Relaxed structures: Ag9In4 with Au on 7 of 36 Ag sites and Al on 3 of 16 In sites

The cell and atoms relaxed within their starting symmetry. The learned potential PET-MAD chose the sites of any additives.

The crystal (Ag29Al3Au7In13), relaxed in r2SCAN:
52
Lattice="9.9043 -0.0529 0.0427 -0.0533 9.8699 0.0112 0.0432 0.0112 9.8542" pbc="T T T"
Ag -0.017 3.477 0.133
Ag 6.334 9.776 0.078
Ag 9.829 6.262 0.156
In 2.888 3.255 0.314
Al 6.661 6.945 0.387
Ag 1.063 0.996 1.08
Au 7.497 4.64 1.1
Ag 8.752 8.676 1.182
Ag 5.223 2.072 1.504
Ag 4.717 5.092 1.594
Ag 8.12 1.74 1.706
Ag 1.712 8.145 1.751
Au 4.669 7.961 1.867
Au 1.779 5.236 2.027
In 3.221 0.403 2.935
In 0.285 3.05 3.096
In 6.704 9.594 3.065
Ag 6.768 6.546 3.19
In 9.606 6.726 3.207
Ag 3.452 3.339 3.447
In 6.392 3.667 3.584
Ag 9.856 9.755 3.583
Al 3.49 6.393 3.664
Au 8.1 1.707 4.68
Au 1.974 8.248 4.708
Ag 4.999 1.397 4.934
Ag 4.963 8.383 4.947
Ag 1.484 4.861 4.963
Ag 8.537 4.948 5.112
Ag 1.887 1.695 5.172
Ag 7.941 8.058 5.293
In 6.04 5.979 6.003
In 3.69 3.616 6.38
Ag -0.022 9.841 6.387
Ag 6.606 3.243 6.581
Ag 3.298 6.523 6.56
In 0.31 6.908 6.688
In 6.826 0.314 6.908
In 9.527 2.876 6.863
In 3.25 9.585 6.922
Au 1.56 4.704 7.956
Ag 1.79 1.691 8.143
Ag 8.098 5.18 8.093
Ag 5.309 7.882 8.088
Ag 8.167 8.045 8.264
Au 4.81 1.992 8.418
Ag 5.248 4.97 8.64
Ag 1.054 8.763 8.85
Ag 8.972 0.892 8.936
Al 7.118 2.768 9.266
In 3.029 6.68 9.516
Ag 3.53 9.768 9.857
